Relaxed point defects in BP (P63mc)

Each is one defect in a periodic cell, named by the atoms that it adds and removes. Nearby atoms may have rearranged, and its site needn't be the most stable one. Unless it was free, the lattice is the bulk crystal's, which may come from another functional.

Cl in place of one P atom (B36ClP35, charge -3, atomic moments summing to 0.4 μB), loosely relaxed in HSE06:
72
Lattice="9.5742 0 0 4.7871 8.2915 0 0 0 10.5903" pbc="T T T"
B 3.185 1.841 0.017
B 6.398 1.84 0.011
B 4.791 4.607 0.022
B 7.99 4.597 0.013
B 11.165 4.598 0.016
B 6.383 7.382 0.014
B 9.577 7.372 0.008
B 12.772 7.382 0.012
Cl 9.521 1.841 1.602
P 3.199 1.828 2.004
P 6.399 1.844 1.984
P 4.797 4.608 1.994
P 7.998 4.613 1.999
P 11.165 4.611 2.004
P 6.395 7.381 2.001
P 9.579 7.369 1.985
P 12.775 7.377 1.99
B 4.797 0.942 2.626
B 3.194 3.682 2.642
B 6.402 3.685 2.644
B 7.967 6.438 2.622
B 11.191 6.438 2.625
B 4.796 6.465 2.647
B 1.97 0.728 2.835
B 7.659 0.738 2.814
B 9.594 4.11 2.836
P 1.628 0.91 4.632
P 4.777 0.924 4.595
P 3.185 3.683 4.626
P 6.393 3.683 4.629
P 9.577 3.726 4.633
P 11.165 6.441 4.595
P 4.789 6.456 4.631
P 7.982 6.456 4.595
P 7.962 0.912 4.652
B 3.192 1.848 5.305
B 6.374 1.843 5.303
B 9.569 1.841 5.302
B 4.785 4.603 5.291
B 7.968 4.615 5.304
B 11.177 4.609 5.305
B 6.381 7.359 5.304
B 9.572 7.371 5.275
B 12.762 7.359 5.303
P 9.572 1.842 7.254
P 3.203 1.85 7.271
P 6.374 1.851 7.267
P 4.788 4.606 7.277
P 7.969 4.611 7.268
P 11.182 4.614 7.271
P 6.38 7.359 7.266
P 9.575 7.372 7.262
P 12.768 7.358 7.266
B 1.617 0.914 7.917
B 7.966 0.914 7.909
B 9.579 3.708 7.912
B 7.982 6.453 7.948
B 4.79 0.926 7.951
B 3.195 3.69 7.964
B 6.387 3.689 7.962
B 4.791 6.451 7.961
B 11.171 6.454 7.952
P 1.623 0.914 9.873
P 4.789 0.924 9.932
P 7.964 0.912 9.865
P 3.194 3.686 9.945
P 6.394 3.688 9.946
P 9.581 3.71 9.868
P 11.175 6.449 9.932
P 4.794 6.456 9.943
P 7.985 6.454 9.929
B 9.571 1.837 10.397
